Relaxed structures: P63mc BeO(10-10) on Pnma MgB4(001)

2 cells of BeO(10-10) on 1 of MgB4(001), with [0001] along [010]; the film is strained by +1.7% and +0.2% in the plane and −0.4% along its normal. The learned potential PET-MAD placed the film on the substrate, for up to three pairs of terminations. DFT then relaxed up to 6 Å on each side of the interface, with the rest of the substrate held and the rest of the film rigid, and the same atoms of each slab alone.

The interface (48 B, 28 Be, 12 Mg and 28 O atoms), relaxed in r2SCAN+rVV10:
116
Lattice="4.3772 0 0 0 5.4674 0 0 0 50.4" pbc="T T F"
Mg 1.083 5.264 6.505
B 3.279 1.112 6.584
B 3.281 2.818 6.796
B 0.272 1.961 7.164
B 1.909 1.961 7.163
B 2.429 3.457 8.115
B 4.131 3.457 8.115
Mg 3.282 0.227 8.686
B 1.091 2.44 8.775
B 1.091 4.262 8.772
B 1.091 1.515 10.226
Mg 3.286 2.982 10.342
B 1.092 5.162 10.264
B 2.442 0.724 10.895
B 4.119 0.723 10.895
B 0.254 4.737 11.827
B 1.934 4.737 11.827
Mg 1.094 2.49 12.389
B 3.283 0.286 12.455
B 3.283 3.94 12.489
B 3.283 1.206 13.933
B 3.283 3.02 13.967
Mg 1.094 5.224 14.034
B 0.254 2.004 14.596
B 1.934 2.004 14.596
B 2.443 3.464 15.523
B 4.123 3.464 15.523
Mg 3.283 0.244 16.085
B 1.094 2.448 16.152
B 1.094 4.261 16.186
B 1.094 1.527 17.63
Mg 3.283 2.977 17.73
B 1.094 5.181 17.664
B 2.443 0.73 18.293
B 4.123 0.73 18.293
B 0.254 4.737 19.22
B 1.934 4.737 19.22
B 3.283 0.286 19.848
Mg 1.094 2.49 19.782
B 3.283 3.94 19.883
B 3.283 1.206 21.326
B 3.283 3.02 21.361
Mg 1.094 5.224 21.427
B 0.254 2.004 21.989
B 1.934 2.004 21.989
B 2.444 3.453 22.924
B 4.119 3.453 22.925
Mg 3.286 0.226 23.464
B 1.094 2.45 23.555
B 1.092 4.263 23.56
B 1.098 1.537 25.046
B 1.097 5.206 25.008
Mg 3.276 2.913 25.158
B 2.433 0.721 25.662
B 4.141 0.725 25.666
B 0.297 4.649 26.6
B 1.906 4.643 26.576
B 3.288 0.002 26.914
B 3.287 3.849 27.247
Mg 1.083 2.544 27.55
O 1.327 0.958 29.31
Be 2.919 3.624 29.266
O 1.309 3.576 29.382
Be 2.838 0.898 29.605
Be 0.768 4.986 29.968
O 3.495 2.248 30.097
Be 0.772 2.268 30.134
O 3.485 5.003 30.066
O 1.301 4.997 31.629
Be 2.949 4.976 31.649
O 1.305 2.253 31.684
Be 2.952 2.271 31.671
Be 0.77 0.879 32.409
O 3.488 0.886 32.406
Be 0.775 3.636 32.404
O 3.493 3.628 32.408
O 1.302 0.889 33.967
Be 2.955 0.892 33.96
O 1.302 3.623 33.967
Be 2.955 3.626 33.96
Be 0.766 2.258 34.732
O 3.491 2.257 34.725
Be 0.766 4.992 34.732
O 3.491 4.99 34.725
O 1.302 2.256 36.285
Be 2.955 2.259 36.278
O 1.302 4.99 36.285
Be 2.955 4.992 36.278
Be 0.766 0.891 37.05
O 3.491 0.89 37.043
Be 0.766 3.625 37.05
O 3.491 3.624 37.043
O 1.302 0.889 38.603
Be 2.955 0.892 38.596
O 1.302 3.623 38.603
Be 2.955 3.626 38.596
Be 0.766 2.258 39.368
O 3.491 2.257 39.361
Be 0.766 4.992 39.368
O 3.491 4.99 39.361
O 1.306 2.258 40.924
Be 2.968 2.258 40.923
O 1.306 4.991 40.924
Be 2.968 4.991 40.923
Be 0.754 0.891 41.637
Be 0.754 3.625 41.637
O 3.497 0.891 41.66
O 3.497 3.624 41.66
O 1.308 0.891 43.264
Be 2.975 0.892 43.318
O 1.308 3.624 43.264
Be 2.975 3.626 43.318
Be 0.633 2.258 43.721
Be 0.633 4.992 43.721
O 3.522 2.259 43.934
O 3.522 4.992 43.934

The strained slab of P63mc BeO(10-10) alone (28 Be and 28 O atoms), relaxed in r2SCAN+rVV10:
56
Lattice="4.3772 0 0 0 5.4674 0 0 0 28" pbc="T T F"
O 1.317 0.8 6.721
O 1.317 3.534 6.721
Be 2.803 0.801 6.926
Be 2.803 3.534 6.926
Be 0.77 2.167 7.329
Be 0.77 4.901 7.329
O 3.477 2.167 7.388
O 3.477 4.901 7.387
O 1.294 2.167 9
Be 2.929 2.167 9.018
O 1.293 4.901 9.001
Be 2.929 4.901 9.018
Be 0.767 0.801 9.736
O 3.478 0.8 9.736
Be 0.768 3.534 9.736
O 3.478 3.534 9.736
O 1.288 0.799 11.303
Be 2.941 0.802 11.296
O 1.288 3.533 11.303
Be 2.941 3.535 11.296
Be 0.752 2.168 12.068
O 3.477 2.167 12.061
Be 0.752 4.902 12.068
O 3.477 4.9 12.061
O 1.288 2.166 13.621
Be 2.941 2.169 13.614
O 1.288 4.9 13.621
Be 2.941 4.902 13.614
Be 0.752 0.801 14.386
O 3.477 0.8 14.379
Be 0.752 3.535 14.386
O 3.477 3.533 14.379
O 1.288 0.799 15.939
Be 2.941 0.802 15.932
O 1.288 3.533 15.939
Be 2.941 3.535 15.932
Be 0.752 2.168 16.704
O 3.477 2.167 16.698
Be 0.752 4.902 16.704
O 3.477 4.9 16.698
O 1.292 2.167 18.26
Be 2.954 2.167 18.259
O 1.292 4.901 18.26
Be 2.954 4.901 18.259
Be 0.741 0.801 18.973
O 3.484 0.801 18.996
Be 0.741 3.535 18.973
O 3.484 3.534 18.996
O 1.294 0.801 20.6
O 1.294 3.534 20.6
Be 2.962 0.802 20.654
Be 2.962 3.536 20.654
Be 0.619 2.168 21.057
Be 0.619 4.902 21.057
O 3.508 2.169 21.27
O 3.508 4.902 21.27

The interface (48 B, 28 Be, 12 Mg and 28 O atoms), relaxed in r2SCAN+rVV10:
116
Lattice="4.3772 0 0 0 5.4674 0 0 0 50.4" pbc="T T F"
B 2.485 3.407 6.549
B 4.073 3.407 6.542
Mg 3.288 0.262 6.83
B 1.09 4.269 7.006
B 1.089 2.529 7.08
B 1.09 1.495 8.438
B 1.091 5.174 8.499
Mg 3.295 2.933 8.683
B 2.442 0.696 9.129
B 4.118 0.695 9.13
B 0.257 4.727 10.071
B 1.931 4.728 10.071
Mg 1.101 2.452 10.62
B 3.281 0.293 10.705
B 3.282 3.953 10.763
B 3.283 1.206 12.191
B 3.283 3.02 12.225
Mg 1.094 5.224 12.292
B 0.254 2.004 12.854
B 1.934 2.004 12.854
B 2.443 3.464 13.781
B 4.123 3.464 13.781
Mg 3.283 0.244 14.343
B 1.094 2.448 14.41
B 1.094 4.261 14.444
B 1.094 1.527 15.888
B 1.094 5.181 15.922
Mg 3.283 2.977 15.988
B 2.443 0.73 16.55
B 4.123 0.73 16.55
B 0.254 4.737 17.478
B 1.934 4.737 17.478
Mg 1.094 2.49 18.04
B 3.283 0.286 18.106
B 3.283 3.94 18.141
B 3.283 1.206 19.584
B 3.283 3.02 19.619
Mg 1.094 5.224 19.685
B 0.254 2.004 20.247
B 1.934 2.004 20.247
B 2.443 3.464 21.174
B 4.123 3.464 21.174
Mg 3.283 0.244 21.736
B 1.094 2.448 21.803
B 1.094 4.261 21.837
B 1.103 1.521 23.285
B 1.097 5.176 23.315
Mg 3.312 2.969 23.386
B 2.452 0.718 23.948
B 4.136 0.715 23.954
B 0.275 4.749 24.893
B 1.944 4.729 24.868
Mg 1.127 2.53 25.421
B 3.279 0.243 25.501
B 3.308 3.935 25.539
B 3.287 1.123 26.974
B 3.325 2.936 26.969
Mg 1.457 5.122 27.223
B 0.237 1.993 27.438
B 1.948 2.045 27.658
Be 3.634 2.291 29.241
O 2.014 2.22 29.292
O 1.944 4.962 29.281
Be 3.508 5.025 29.431
Be 1.421 0.859 30.022
Be 1.422 3.613 29.998
O 4.147 3.653 30.032
O 4.152 0.894 30.06
O 1.959 0.874 31.595
Be 3.611 0.892 31.611
O 1.957 3.603 31.584
Be 3.609 3.612 31.6
Be 1.427 2.243 32.355
O 4.148 2.251 32.355
Be 1.425 4.973 32.355
O 4.145 4.98 32.356
O 1.958 2.243 33.912
Be 3.611 2.245 33.905
O 1.958 4.976 33.912
Be 3.611 4.979 33.905
Be 1.422 0.878 34.677
O 4.147 0.876 34.67
Be 1.422 3.612 34.677
O 4.147 3.61 34.67
O 1.958 0.876 36.23
Be 3.611 0.879 36.223
O 1.958 3.61 36.23
Be 3.611 3.612 36.223
Be 1.422 2.245 36.995
O 4.147 2.243 36.988
Be 1.422 4.979 36.995
O 4.147 4.977 36.988
O 1.958 2.243 38.548
Be 3.611 2.245 38.541
O 1.958 4.976 38.548
Be 3.611 4.979 38.541
Be 1.422 0.878 39.313
O 4.147 0.876 39.306
Be 1.422 3.612 39.313
O 4.147 3.61 39.306
O 1.962 0.877 40.869
Be 3.624 0.878 40.868
O 1.962 3.611 40.869
Be 3.624 3.611 40.868
Be 1.411 2.245 41.582
O 4.153 2.244 41.604
Be 1.411 4.978 41.582
O 4.153 4.978 41.604
O 1.964 2.244 43.209
O 1.964 4.978 43.209
Be 3.631 2.246 43.262
Be 3.631 4.979 43.262
Be 1.289 0.878 43.665
Be 1.289 3.612 43.665
O 4.178 0.879 43.878
O 4.178 3.612 43.878
